Relaxed structures: Cmcm Hf3AlN(001) on Cm B4C(010)

4 cells of Hf3AlN(001) on 2 of B4C(010), with [3-10] along [101]; the film is strained by +2.7% and +0.8% in the plane and −1.1% along its normal. The learned potential PET-MAD placed the film on the substrate, for up to three pairs of terminations. DFT then relaxed up to 6 Å on each side of the interface, with the rest of the substrate held and the rest of the film rigid, and the same atoms of each slab alone.

The interface (12 Al, 144 B, 36 C, 36 Hf and 12 N atoms), relaxed in r2SCAN+rVV10:
240
Lattice="0.8306 7.6664 0 -10.0826 0 0 0 0 43.2" pbc="T T F"
B -7.078 4.873 7.041
B -2.037 4.873 7.041
B -5.673 5.702 7.034
B -0.632 5.702 7.034
B -5.674 4.168 7.568
B -0.633 4.168 7.568
B -7.071 6.408 7.577
B -2.03 6.408 7.577
B -6.783 1.477 8.095
B -1.742 1.477 8.095
B -7.187 3.764 8.344
B -2.145 3.764 8.344
B -5.524 6.823 8.329
B -0.483 6.823 8.329
C -7.809 2.388 8.447
C -2.768 2.388 8.447
C -8.024 5.303 8.373
B -4.579 5.272 8.354
C -2.983 5.303 8.373
B 0.462 5.272 8.354
C -5.774 0.559 8.456
C -0.733 0.559 8.456
B -5.618 4.009 9.29
B -0.577 4.009 9.29
B -7.111 6.585 9.287
B -2.07 6.585 9.287
B -5 1.019 9.704
B 0.041 1.019 9.704
B -8.55 1.908 9.711
B -3.508 1.908 9.711
B -7.123 4.847 9.793
B -2.081 4.847 9.793
B -5.606 5.761 9.777
B -0.565 5.761 9.777
B -8.56 0.198 10.254
B -3.519 0.198 10.254
B -5.004 2.723 10.261
B 0.037 2.723 10.261
B -8.512 2.926 11.147
B -3.47 2.926 11.147
C -4.94 6.261 11.146
C 0.101 6.261 11.146
B -5.045 0.007 11.15
B -0.004 0.007 11.15
B -7.541 1.413 11.153
B -2.5 1.413 11.153
C -5.901 1.499 11.159
C -0.86 1.499 11.159
C -7.828 4.381 11.153
C -2.786 4.381 11.153
B -8.908 5.317 11.197
B -3.866 5.317 11.197
B -8.553 0.189 12.059
B -3.511 0.189 12.059
B -5.011 2.734 12.051
B 0.03 2.734 12.051
B -7.108 4.849 12.51
B -2.067 4.849 12.51
B -5.611 5.756 12.524
B -0.57 5.756 12.524
B -5.003 1.016 12.587
B 0.039 1.016 12.587
B -8.547 1.923 12.573
B -3.506 1.923 12.573
B -5.617 4.022 13.037
B -0.575 4.022 13.037
B -7.117 6.567 13.046
B -2.075 6.567 13.046
C -5.735 0.557 13.946
C -0.693 0.557 13.946
B -6.824 1.486 13.946
B -1.782 1.486 13.946
C -7.887 2.435 13.946
C -2.846 2.435 13.946
B -7.147 3.832 13.946
B -2.106 3.832 13.946
C -8.003 5.339 13.946
B -4.614 5.252 13.946
C -2.962 5.339 13.946
B 0.427 5.252 13.946
B -5.578 6.772 13.946
B -0.537 6.772 13.946
B -7.117 6.567 14.846
B -2.075 6.567 14.846
B -5.617 4.022 14.855
B -0.575 4.022 14.855
B -5.003 1.016 15.306
B 0.039 1.016 15.306
B -8.547 1.923 15.319
B -3.506 1.923 15.319
B -7.108 4.849 15.383
B -2.067 4.849 15.383
B -5.611 5.756 15.369
B -0.57 5.756 15.369
B -8.553 0.189 15.833
B -3.511 0.189 15.833
B -5.011 2.734 15.842
B 0.03 2.734 15.842
B -7.55 1.418 16.742
B -2.509 1.418 16.742
C -5.897 1.506 16.742
C -0.856 1.506 16.742
B -8.514 2.938 16.742
B -3.473 2.938 16.742
C -7.84 4.39 16.742
C -2.799 4.39 16.742
B -8.929 5.319 16.742
B -3.888 5.319 16.742
C -4.951 6.268 16.742
C 0.09 6.268 16.742
B -4.211 7.665 16.742
B 0.83 7.665 16.742
B -5.011 2.734 17.642
B 0.03 2.734 17.642
B -8.553 0.189 17.651
B -3.511 0.189 17.651
B -7.108 4.849 18.101
B -2.067 4.849 18.101
B -5.611 5.756 18.115
B -0.57 5.756 18.115
B -5.003 1.016 18.178
B 0.039 1.016 18.178
B -8.547 1.923 18.165
B -3.506 1.923 18.165
B -5.617 4.022 18.629
B -0.575 4.022 18.629
B -7.117 6.567 18.637
B -2.075 6.567 18.637
C -5.738 0.543 19.528
C -0.722 0.557 19.508
B -6.815 1.487 19.499
B -1.813 1.486 19.491
C -2.866 2.445 19.527
C -7.864 2.455 19.503
B -2.124 3.848 19.55
B -7.138 3.858 19.55
C -2.969 5.331 19.545
B -5.576 6.762 19.548
C -7.997 5.349 19.559
B -4.605 5.252 19.554
B 0.428 5.259 19.558
B -0.543 6.759 19.557
B -0.603 4.043 20.422
B -2.093 6.526 20.434
B -7.094 6.575 20.449
B -5.609 4.032 20.451
B 0.018 1.038 20.829
B -8.573 1.972 20.825
B -5.047 0.985 20.898
B -3.534 1.906 20.865
B -7.063 4.868 21.032
B -5.558 5.748 21.021
B -0.578 5.74 21.017
B -2.102 4.824 21.052
B 0.017 2.774 21.329
B -3.514 0.139 21.375
B -8.584 0.225 21.36
B -5.035 2.723 21.41
B -2.479 1.399 22.167
B -7.593 1.48 22.207
C -5.971 1.508 22.182
C -0.875 1.544 22.192
B -8.523 3.048 22.235
B -0.035 0.001 22.313
B -3.483 2.925 22.319
C -4.759 6.19 22.316
C -7.744 4.42 22.392
C 0.126 6.232 22.428
C -2.773 4.347 22.458
B -8.856 5.308 22.488
B -4.197 7.604 22.452
B -3.296 0.072 23.11
B -8.611 0.384 23.112
B -0.017 2.857 23.081
B -3.858 5.265 23.053
B -5.137 2.46 23.2
B -0.098 1.191 23.633
B -3.347 1.754 23.554
B -8.608 2.061 23.599
B -4.564 0.762 24.01
Hf -1.242 5.013 24.155
Hf -6.888 0.869 24.658
Hf -6.972 4.253 24.75
Hf -3.787 3.501 24.811
Hf -8.69 6.805 24.826
N -9.123 4.735 25.244
N -6.544 6.409 25.292
N -4.81 0.567 25.414
Hf -2.372 0.758 25.392
N -1.756 3.207 25.385
Hf 0.26 2.676 25.535
Hf -4.37 6.171 25.453
Al -0.203 0.325 27.331
Al -7.507 2.286 27.256
Al -5.03 4.123 27.298
Al -2.005 6.199 27.266
Hf -4.844 1.259 27.376
Hf -2.224 3.3 27.432
Hf -9.422 5.12 27.363
Hf -6.799 6.945 27.388
Hf -2.38 0.62 29.145
Hf -9.738 2.515 29.115
Hf -4.282 6.308 29.102
Hf -7.025 4.422 29.218
N -4.579 0.857 29.558
N -1.851 2.773 29.558
N -9.205 4.69 29.558
N -6.477 6.607 29.558
Hf -6.775 1.111 29.943
Hf -4.047 3.028 29.943
Hf -1.318 4.944 29.943
Hf -8.673 6.861 29.943
Hf -4.301 0.436 31.74
Al -8.985 1.389 31.724
Hf -1.573 2.353 31.74
Al -6.257 3.305 31.724
Hf -8.927 4.27 31.74
Al -3.528 5.222 31.724
Hf -6.199 6.186 31.74
Al -0.8 7.138 31.724
Hf -6.781 1.119 33.532
Hf -4.052 3.035 33.532
Hf -1.324 4.952 33.532
Hf -8.678 6.869 33.532
N -4.589 0.872 33.886
N -1.861 2.788 33.886
N -9.215 4.705 33.886
N -6.487 6.621 33.886
Hf -2.381 0.596 34.302
Hf -9.736 2.512 34.302
Hf -7.007 4.429 34.302
Hf -4.279 6.346 34.302
Hf -4.858 1.283 35.992
Hf -2.13 3.2 35.992
Hf -9.484 5.116 35.992
Hf -6.756 7.033 35.992
Al -0.218 0.384 36.196
Al -7.572 2.3 36.196
Al -4.844 4.217 36.196
Al -2.116 6.133 36.196

The slab of Cm B4C(010) alone (144 B and 36 C atoms), relaxed in r2SCAN+rVV10:
180
Lattice="0.8306 7.6664 0 -10.0826 0 0 0 0 30.24" pbc="T T F"
B -7.078 4.873 6.815
B -2.037 4.873 6.815
B -5.673 5.702 6.808
B -0.632 5.702 6.808
B -5.674 4.168 7.342
B -0.633 4.168 7.342
B -7.071 6.408 7.351
B -2.03 6.408 7.351
B -6.783 1.477 7.869
B -1.742 1.477 7.869
B -7.187 3.764 8.118
B -2.145 3.764 8.118
C -8.024 5.303 8.148
B -4.579 5.272 8.128
C -2.983 5.303 8.148
B 0.462 5.272 8.128
B -5.524 6.823 8.103
B -0.483 6.823 8.103
C -5.774 0.559 8.23
C -0.733 0.559 8.23
C -7.809 2.388 8.222
C -2.768 2.388 8.222
B -5.618 4.009 9.064
B -0.577 4.009 9.064
B -7.111 6.585 9.061
B -2.07 6.585 9.061
B -5 1.019 9.478
B 0.041 1.019 9.478
B -8.55 1.908 9.486
B -3.508 1.908 9.486
B -7.123 4.847 9.567
B -2.081 4.847 9.567
B -5.606 5.761 9.551
B -0.565 5.761 9.551
B -8.56 0.198 10.028
B -3.519 0.198 10.028
B -5.004 2.723 10.036
B 0.037 2.723 10.036
B -5.045 0.007 10.925
B -0.004 0.007 10.925
B -7.541 1.413 10.927
B -2.5 1.413 10.927
C -5.901 1.499 10.933
C -0.86 1.499 10.933
B -8.512 2.926 10.921
B -3.47 2.926 10.921
C -7.828 4.381 10.928
C -2.786 4.381 10.928
C -4.94 6.261 10.921
C 0.101 6.261 10.921
B -8.908 5.317 10.971
B -3.866 5.317 10.971
B -8.553 0.189 11.833
B -3.511 0.189 11.833
B -5.011 2.734 11.825
B 0.03 2.734 11.825
B -8.547 1.923 12.347
B -3.506 1.923 12.347
B -7.108 4.849 12.284
B -2.067 4.849 12.284
B -5.611 5.756 12.298
B -0.57 5.756 12.298
B -5.003 1.016 12.361
B 0.039 1.016 12.361
B -5.617 4.022 12.812
B -0.575 4.022 12.812
B -7.117 6.567 12.82
B -2.075 6.567 12.82
C -5.735 0.557 13.72
C -0.693 0.557 13.72
B -6.824 1.486 13.72
B -1.782 1.486 13.72
C -7.887 2.435 13.72
C -2.846 2.435 13.72
B -7.147 3.832 13.72
B -2.106 3.832 13.72
C -8.003 5.339 13.72
B -4.614 5.252 13.72
C -2.962 5.339 13.72
B 0.427 5.252 13.72
B -5.578 6.772 13.72
B -0.537 6.772 13.72
B -5.617 4.022 14.629
B -0.575 4.022 14.629
B -7.117 6.567 14.621
B -2.075 6.567 14.621
B -5.003 1.016 15.08
B 0.039 1.016 15.08
B -8.547 1.923 15.094
B -3.506 1.923 15.094
B -5.611 5.756 15.143
B -0.57 5.756 15.143
B -7.108 4.849 15.157
B -2.067 4.849 15.157
B -8.553 0.189 15.608
B -3.511 0.189 15.608
B -5.011 2.734 15.616
B 0.03 2.734 15.616
B -7.55 1.418 16.516
B -2.509 1.418 16.516
C -5.897 1.506 16.516
C -0.856 1.506 16.516
B -8.514 2.938 16.516
B -3.473 2.938 16.516
C -7.84 4.39 16.516
C -2.799 4.39 16.516
B -8.929 5.319 16.516
B -3.888 5.319 16.516
C -4.951 6.268 16.516
C 0.09 6.268 16.516
B -4.211 7.665 16.516
B 0.83 7.665 16.516
B -8.553 0.189 17.425
B -3.511 0.189 17.425
B -5.011 2.734 17.416
B 0.03 2.734 17.416
B -8.547 1.923 17.939
B -3.506 1.923 17.939
B -7.108 4.849 17.876
B -2.067 4.849 17.876
B -5.611 5.756 17.889
B -0.57 5.756 17.889
B -5.003 1.016 17.953
B 0.039 1.016 17.953
B -5.617 4.022 18.403
B -0.575 4.022 18.403
B -7.117 6.567 18.412
B -2.075 6.567 18.412
C -5.736 0.553 19.311
C -0.694 0.553 19.311
B -6.828 1.486 19.299
B -1.786 1.485 19.3
C -7.887 2.442 19.313
C -2.845 2.442 19.313
B -7.149 3.845 19.319
B -2.107 3.845 19.319
B -4.612 5.25 19.32
B 0.43 5.25 19.32
C -8.005 5.343 19.308
C -2.964 5.343 19.308
B -5.581 6.759 19.32
B -0.54 6.759 19.32
B -5.623 4.034 20.21
B -0.582 4.034 20.21
B -7.113 6.542 20.199
B -2.071 6.541 20.198
B -5.006 0.993 20.665
B 0.035 0.995 20.665
B -8.531 1.919 20.683
B -3.49 1.918 20.682
B -7.118 4.85 20.787
B -2.077 4.849 20.787
B -5.608 5.737 20.774
B -0.566 5.737 20.774
B -8.532 0.175 21.167
B -3.491 0.174 21.166
B -5.024 2.749 21.197
B 0.017 2.75 21.198
B -7.516 1.407 22.065
B -2.475 1.406 22.065
C -5.907 1.467 22.051
C -0.866 1.468 22.052
B -8.454 2.991 22.139
B -3.413 2.99 22.138
C -7.888 4.402 22.054
C -2.847 4.401 22.054
C -4.938 6.201 22.097
C 0.104 6.202 22.097
B -4.239 7.526 22.104
B 0.803 7.527 22.104
B -8.898 5.329 22.425
B -3.857 5.328 22.425
B -8.588 0.262 22.904
B -3.547 0.261 22.903
B -4.95 2.551 22.911
B 0.091 2.553 22.912
B -4.964 1.015 23.372
B 0.077 1.016 23.373
B -8.599 1.809 23.395
B -3.557 1.808 23.394

The strained slab of Cmcm Hf3AlN(001) alone (12 Al, 36 Hf and 12 N atoms), relaxed in r2SCAN+rVV10:
60
Lattice="0.8306 7.6664 0 -10.0826 0 0 0 0 25.6" pbc="T T F"
Hf -6.821 1.137 7.143
Hf -4.093 3.054 7.143
Hf -1.365 4.971 7.143
Hf -8.719 6.887 7.143
N -4.633 0.913 7.326
N -1.905 2.83 7.326
N -9.259 4.747 7.326
N -6.531 6.663 7.326
Hf -2.418 0.651 7.79
Hf -9.772 2.567 7.79
Hf -7.043 4.484 7.79
Hf -4.315 6.401 7.789
Al -0.226 0.371 9.593
Hf -4.896 1.295 9.621
Al -7.58 2.288 9.593
Hf -2.168 3.212 9.621
Al -4.852 4.204 9.593
Hf -9.522 5.129 9.621
Al -2.124 6.121 9.593
Hf -6.794 7.045 9.621
Hf -2.403 0.597 11.411
Hf -9.758 2.514 11.411
Hf -7.029 4.43 11.411
Hf -4.301 6.347 11.411
N -4.598 0.866 11.804
N -1.869 2.782 11.804
N -9.224 4.699 11.804
N -6.495 6.616 11.804
Hf -6.793 1.12 12.19
Hf -4.065 3.037 12.19
Hf -1.337 4.953 12.19
Hf -8.691 6.87 12.19
Hf -4.32 0.445 13.987
Al -9.003 1.397 13.971
Hf -1.591 2.362 13.987
Al -6.275 3.314 13.971
Hf -8.946 4.278 13.987
Al -3.547 5.231 13.971
Hf -6.217 6.195 13.987
Al -0.818 7.147 13.971
Hf -6.799 1.128 15.778
Hf -4.071 3.044 15.778
Hf -1.342 4.961 15.778
Hf -8.697 6.877 15.778
N -4.607 0.88 16.132
N -1.879 2.797 16.132
N -9.233 4.714 16.132
N -6.505 6.63 16.132
Hf -2.4 0.605 16.548
Hf -9.754 2.521 16.548
Hf -7.026 4.438 16.548
Hf -4.297 6.355 16.548
Hf -4.877 1.292 18.238
Hf -2.148 3.209 18.238
Hf -9.502 5.125 18.238
Hf -6.774 7.042 18.238
Al -0.236 0.393 18.443
Al -7.591 2.309 18.443
Al -4.862 4.226 18.443
Al -2.134 6.142 18.443

The interface (12 Al, 144 B, 36 C, 36 Hf and 12 N atoms), relaxed in r2SCAN+rVV10:
240
Lattice="0.8306 7.6664 0 -10.0826 0 0 0 0 43.2" pbc="T T F"
B -8.148 0.155 7.248
B -3.107 0.155 7.248
B -8.437 1.666 7.496
B -3.396 1.666 7.496
B -9.61 0.518 7.877
B -4.569 0.518 7.877
B -7.136 6.344 7.99
B -2.095 6.344 7.99
B -7.037 1.214 8.341
B -1.996 1.214 8.341
C -7.85 2.494 8.642
C -2.809 2.494 8.642
C -5.767 0.466 8.733
C -0.726 0.466 8.733
B -7.181 3.897 8.797
B -2.14 3.897 8.797
C -8.033 5.29 8.794
C -2.992 5.29 8.794
B -5.606 6.657 8.786
B -0.565 6.657 8.786
B -4.647 5.214 8.906
B 0.395 5.214 8.906
B -5.651 4.025 9.67
B -0.61 4.025 9.67
B -7.118 6.535 9.742
B -2.076 6.535 9.742
B -5.028 1.012 10.091
B 0.013 1.012 10.091
B -8.519 1.953 10.081
B -3.478 1.953 10.081
B -7.12 4.85 10.249
B -2.079 4.85 10.249
B -5.651 5.741 10.258
B -0.61 5.741 10.258
B -8.549 0.205 10.628
B -3.508 0.205 10.628
B -5.026 2.73 10.612
B 0.015 2.73 10.612
B -5.047 0.014 11.537
B -0.006 0.014 11.537
B -7.539 1.423 11.517
B -2.498 1.423 11.517
C -5.902 1.492 11.518
C -0.86 1.492 11.518
B -8.513 2.927 11.534
B -3.472 2.927 11.534
C -7.85 4.367 11.576
C -2.809 4.367 11.576
B -8.925 5.31 11.578
B -3.884 5.31 11.578
C -4.933 6.282 11.566
C 0.108 6.282 11.566
B -8.553 0.189 12.444
B -3.511 0.189 12.444
B -5.011 2.734 12.436
B 0.03 2.734 12.436
B -7.108 4.849 12.895
B -2.067 4.849 12.895
B -5.611 5.756 12.909
B -0.57 5.756 12.909
B -5.003 1.016 12.972
B 0.039 1.016 12.972
B -8.547 1.923 12.958
B -3.506 1.923 12.958
B -5.617 4.022 13.423
B -0.575 4.022 13.423
B -7.117 6.567 13.431
B -2.075 6.567 13.431
C -5.735 0.557 14.332
C -0.693 0.557 14.332
B -6.824 1.486 14.332
B -1.782 1.486 14.332
C -7.887 2.435 14.332
C -2.846 2.435 14.332
B -7.147 3.832 14.332
B -2.106 3.832 14.332
C -8.003 5.339 14.332
B -4.614 5.252 14.332
C -2.962 5.339 14.332
B 0.427 5.252 14.332
B -5.578 6.772 14.332
B -0.537 6.772 14.332
B -5.617 4.022 15.24
B -0.575 4.022 15.24
B -7.117 6.567 15.232
B -2.075 6.567 15.232
B -5.003 1.016 15.691
B 0.039 1.016 15.691
B -8.547 1.923 15.705
B -3.506 1.923 15.705
B -7.108 4.849 15.768
B -2.067 4.849 15.768
B -5.611 5.756 15.754
B -0.57 5.756 15.754
B -8.553 0.189 16.219
B -3.511 0.189 16.219
B -5.011 2.734 16.227
B 0.03 2.734 16.227
B -7.55 1.418 17.127
B -2.509 1.418 17.127
C -5.897 1.506 17.127
C -0.856 1.506 17.127
B -8.514 2.938 17.127
B -3.473 2.938 17.127
C -7.84 4.39 17.127
C -2.799 4.39 17.127
B -8.929 5.319 17.127
B -3.888 5.319 17.127
C -4.951 6.268 17.127
C 0.09 6.268 17.127
B -4.211 7.665 17.127
B 0.83 7.665 17.127
B -8.553 0.189 18.036
B -3.511 0.189 18.036
B -5.011 2.734 18.027
B 0.03 2.734 18.027
B -8.547 1.923 18.55
B -3.506 1.923 18.55
B -7.108 4.849 18.487
B -2.067 4.849 18.487
B -5.611 5.756 18.5
B -0.57 5.756 18.5
B -5.003 1.016 18.564
B 0.039 1.016 18.564
B -5.617 4.022 19.014
B -0.575 4.022 19.014
B -7.117 6.567 19.023
B -2.075 6.567 19.023
C -0.653 0.531 19.942
C -5.774 0.552 19.883
B -6.876 1.479 19.948
B -1.743 1.458 19.947
C -2.807 2.406 19.882
B -7.157 3.84 19.921
B -2.106 3.813 19.911
B 0.435 5.247 19.935
B -4.611 5.27 19.929
C -2.965 5.323 19.913
C -7.996 5.358 19.912
B -5.588 6.775 19.92
B -0.54 6.762 19.939
C -7.926 2.451 19.972
B -5.611 4.061 20.777
B -2.12 6.536 20.822
B -7.098 6.609 20.848
B -0.606 3.991 20.9
B -5.029 0.959 21.23
B -3.53 1.85 21.196
B 0.045 0.974 21.334
B -2.127 4.805 21.346
B -7.097 4.895 21.328
B -8.599 1.967 21.38
B -0.6 5.734 21.363
B -5.59 5.784 21.373
B -4.953 2.726 21.551
B -3.581 0.151 21.761
B -8.529 0.226 21.929
B -0.073 2.717 22.036
B -9.153 5.267 22.442
B -2.548 1.319 22.529
C -0.965 1.407 22.61
C -5.919 1.533 22.621
B -3.57 2.849 22.62
C -2.893 4.3 22.628
C -7.907 4.516 22.635
B -7.53 1.493 22.712
B -0.03 0.019 22.784
B -5.116 0.078 22.802
B -8.537 3.018 22.785
C -4.975 6.323 22.761
C 0.006 6.331 22.797
B -5.291 2.885 23.121
B -3.893 5.319 23.237
B -6.993 4.909 23.993
B -2.286 4.986 23.968
B -0.957 5.995 24.058
Al -2.463 7.361 24.123
B -9.715 3.233 24.155
B -5.373 5.519 24.169
B -5.757 3.86 24.302
Hf -2 2.667 24.417
Hf -6.534 7.435 24.528
Al -7.638 2.643 24.739
B -0.736 4.469 24.7
Hf -8.976 5.694 24.843
Al 0.043 0.852 24.865
Hf -4.812 1.714 24.933
Al -3.932 4.482 25.306
Hf -6.657 4.772 26.412
Hf -2.255 0.786 26.642
Hf -9.689 2.999 26.561
Hf -4.199 6.822 26.651
N -1.781 2.971 27.023
N -8.973 5.135 26.973
Hf -1.313 5.276 27.008
N -6.345 7.009 26.963
N -4.473 1.209 27.083
Hf -6.733 1.507 27.319
Hf -8.48 7.23 27.372
Hf -3.865 3.253 27.563
Hf -8.814 4.655 29.128
Al -3.384 5.56 29.14
Al -0.665 7.396 29.132
Hf -4.186 0.742 29.222
Al -8.835 1.776 29.166
Hf -1.406 2.66 29.199
Al -6.165 3.656 29.159
Hf -6.054 6.541 29.183
Hf -6.664 1.467 30.975
Hf -3.936 3.384 30.975
Hf -1.208 5.301 30.975
Hf -8.562 7.217 30.975
N -4.468 1.214 31.361
N -1.74 3.131 31.361
N -9.094 5.048 31.361
N -6.366 6.964 31.361
Hf -2.272 0.955 31.728
Hf -9.626 2.872 31.728
Hf -6.898 4.788 31.728
Hf -4.169 6.705 31.728
Hf -4.742 1.619 33.539
Hf -2.014 3.535 33.539
Hf -9.368 5.452 33.539
Hf -6.639 7.368 33.539
Al -0.085 0.708 33.556
Al -7.439 2.625 33.556
Al -4.711 4.542 33.556
Al -1.982 6.458 33.556
Hf -2.287 0.971 35.394
Hf -9.642 2.887 35.394
Hf -6.913 4.804 35.394
Hf -4.185 6.721 35.394
N -4.497 1.256 35.836
N -1.769 3.172 35.836
N -9.123 5.089 35.836
N -6.395 7.005 35.836
Hf -6.677 1.481 36.005
Hf -3.949 3.398 36.005
Hf -1.221 5.315 36.005
Hf -8.575 7.231 36.005

The slab of Cm B4C(010) alone (144 B and 36 C atoms), relaxed in r2SCAN+rVV10:
180
Lattice="0.8306 7.6664 0 -10.0826 0 0 0 0 30.24" pbc="T T F"
B -8.148 0.155 6.633
B -3.107 0.155 6.633
B -8.437 1.666 6.881
B -3.396 1.666 6.881
B -9.61 0.518 7.261
B -4.569 0.518 7.261
B -7.136 6.344 7.375
B -2.095 6.344 7.375
B -7.037 1.214 7.726
B -1.996 1.214 7.726
C -7.85 2.494 8.026
C -2.809 2.494 8.026
C -5.767 0.466 8.118
C -0.726 0.466 8.118
B -7.181 3.897 8.182
B -2.14 3.897 8.182
C -8.033 5.29 8.179
C -2.992 5.29 8.179
B -5.606 6.657 8.171
B -0.565 6.657 8.171
B -4.647 5.214 8.291
B 0.395 5.214 8.291
B -5.651 4.025 9.055
B -0.61 4.025 9.055
B -7.118 6.535 9.127
B -2.076 6.535 9.127
B -5.028 1.012 9.476
B 0.013 1.012 9.476
B -8.519 1.953 9.466
B -3.478 1.953 9.466
B -7.12 4.85 9.634
B -2.079 4.85 9.634
B -5.651 5.741 9.643
B -0.61 5.741 9.643
B -8.549 0.205 10.013
B -3.508 0.205 10.013
B -5.026 2.73 9.997
B 0.015 2.73 9.997
B -5.047 0.014 10.922
B -0.006 0.014 10.922
B -7.539 1.423 10.902
B -2.498 1.423 10.902
C -5.902 1.492 10.902
C -0.86 1.492 10.902
B -8.513 2.927 10.919
B -3.472 2.927 10.919
C -7.85 4.367 10.961
C -2.809 4.367 10.961
B -8.925 5.31 10.963
B -3.884 5.31 10.963
C -4.933 6.282 10.951
C 0.108 6.282 10.951
B -8.553 0.189 11.829
B -3.511 0.189 11.829
B -5.011 2.734 11.821
B 0.03 2.734 11.821
B -8.547 1.923 12.343
B -3.506 1.923 12.343
B -7.108 4.849 12.28
B -2.067 4.849 12.28
B -5.611 5.756 12.294
B -0.57 5.756 12.294
B -5.003 1.016 12.357
B 0.039 1.016 12.357
B -5.617 4.022 12.808
B -0.575 4.022 12.808
B -7.117 6.567 12.816
B -2.075 6.567 12.816
C -5.735 0.557 13.716
C -0.693 0.557 13.716
B -6.824 1.486 13.716
B -1.782 1.486 13.716
C -7.887 2.435 13.716
C -2.846 2.435 13.716
B -7.147 3.832 13.716
B -2.106 3.832 13.716
C -8.003 5.339 13.716
B -4.614 5.252 13.716
C -2.962 5.339 13.716
B 0.427 5.252 13.716
B -5.578 6.772 13.716
B -0.537 6.772 13.716
B -5.617 4.022 14.625
B -0.575 4.022 14.625
B -7.117 6.567 14.617
B -2.075 6.567 14.617
B -5.003 1.016 15.076
B 0.039 1.016 15.076
B -8.547 1.923 15.09
B -3.506 1.923 15.09
B -5.611 5.756 15.139
B -0.57 5.756 15.139
B -7.108 4.849 15.153
B -2.067 4.849 15.153
B -8.553 0.189 15.604
B -3.511 0.189 15.604
B -5.011 2.734 15.612
B 0.03 2.734 15.612
B -7.55 1.418 16.512
B -2.509 1.418 16.512
C -5.897 1.506 16.512
C -0.856 1.506 16.512
B -8.514 2.938 16.512
B -3.473 2.938 16.512
C -7.84 4.39 16.512
C -2.799 4.39 16.512
B -8.929 5.319 16.512
B -3.888 5.319 16.512
C -4.951 6.268 16.512
C 0.09 6.268 16.512
B -4.211 7.665 16.512
B 0.83 7.665 16.512
B -8.553 0.189 17.421
B -3.511 0.189 17.421
B -5.011 2.734 17.412
B 0.03 2.734 17.412
B -5.003 1.016 17.949
B 0.039 1.016 17.949
B -8.547 1.923 17.935
B -3.506 1.923 17.935
B -7.108 4.849 17.872
B -2.067 4.849 17.872
B -5.611 5.756 17.885
B -0.57 5.756 17.885
B -5.617 4.022 18.399
B -0.575 4.022 18.399
B -7.117 6.567 18.408
B -2.075 6.567 18.408
C -5.767 0.541 19.262
C -0.725 0.541 19.262
B -6.85 1.475 19.28
B -1.808 1.474 19.28
C -7.877 2.459 19.288
C -2.835 2.459 19.288
B -7.147 3.852 19.316
B -2.106 3.852 19.316
C -8.004 5.341 19.324
B -4.611 5.262 19.326
C -2.963 5.341 19.324
B 0.43 5.262 19.326
B -5.586 6.761 19.314
B -0.544 6.761 19.314
B -5.618 4.047 20.218
B -0.577 4.047 20.218
B -7.126 6.56 20.233
B -2.085 6.56 20.233
B -5.022 1.013 20.576
B 0.019 1.013 20.577
B -8.593 1.903 20.59
B -3.552 1.903 20.59
B -7.13 4.854 20.774
B -2.089 4.854 20.774
B -5.575 5.779 20.772
B -0.534 5.779 20.772
B -8.595 0.192 21.148
B -3.554 0.192 21.148
B -5.004 2.707 21.085
B 0.037 2.707 21.086
B -5.065 0.06 22.046
B -0.024 0.06 22.046
B -7.604 1.367 21.957
C -5.96 1.447 22.039
B -2.562 1.367 21.957
C -0.919 1.447 22.039
B -8.565 2.81 22.074
B -3.524 2.81 22.074
C -7.821 4.298 22.168
C -2.78 4.298 22.168
C -4.87 6.309 22.216
C 0.171 6.309 22.216
B -9.063 5.034 22.667
B -4.021 5.034 22.667
B -5.101 2.544 22.832
B -0.06 2.544 22.832
B -6.605 4.208 23.043
B -1.564 4.208 23.043
B -5.467 5.468 23.337
B -0.426 5.468 23.338
B -5.14 3.998 23.675
B -0.099 3.998 23.675

The strained slab of Cmcm Hf3AlN(001) alone (12 Al, 36 Hf and 12 N atoms), relaxed in r2SCAN+rVV10:
60
Lattice="0.8306 7.6664 0 -10.0826 0 0 0 0 25.6" pbc="T T F"
Al -0.106 0.582 7.124
Al -7.457 2.502 7.124
Al -4.733 4.416 7.124
Al -2 6.335 7.124
Hf -4.75 1.508 7.368
Hf -2.023 3.426 7.368
Hf -9.376 5.341 7.368
Hf -6.649 7.259 7.368
Hf -2.28 0.815 9.017
Hf -9.634 2.731 9.016
Hf -6.906 4.648 9.017
Hf -4.178 6.564 9.015
N -4.496 1.122 9.451
N -1.768 3.039 9.451
N -9.122 4.955 9.451
N -6.393 6.872 9.451
Hf -6.685 1.38 9.823
Hf -3.957 3.297 9.823
Hf -1.229 5.213 9.823
Hf -8.583 7.13 9.823
Hf -4.204 0.692 11.613
Al -8.892 1.643 11.615
Hf -1.476 2.609 11.613
Al -6.164 3.56 11.615
Hf -8.83 4.525 11.613
Al -3.436 5.477 11.615
Hf -6.102 6.442 11.613
Al -0.708 7.393 11.615
Hf -6.689 1.369 13.418
Hf -3.961 3.285 13.418
Hf -1.232 5.202 13.418
Hf -8.587 7.118 13.418
N -4.493 1.116 13.803
N -1.765 3.032 13.803
N -9.119 4.949 13.803
N -6.391 6.865 13.803
Hf -2.296 0.856 14.171
Hf -9.651 2.773 14.171
Hf -6.922 4.69 14.171
Hf -4.194 6.606 14.171
Al -0.11 0.61 15.999
Hf -4.767 1.52 15.982
Al -7.464 2.526 15.999
Hf -2.038 3.437 15.982
Al -4.736 4.443 15.999
Hf -9.393 5.353 15.982
Al -2.007 6.359 15.999
Hf -6.664 7.27 15.982
Hf -2.312 0.872 17.836
Hf -9.666 2.789 17.836
Hf -6.938 4.705 17.836
Hf -4.21 6.622 17.836
N -4.522 1.157 18.279
N -1.794 3.074 18.279
N -9.148 4.99 18.279
N -6.42 6.907 18.279
Hf -6.702 1.383 18.448
Hf -3.974 3.299 18.448
Hf -1.245 5.216 18.448
Hf -8.6 7.133 18.448
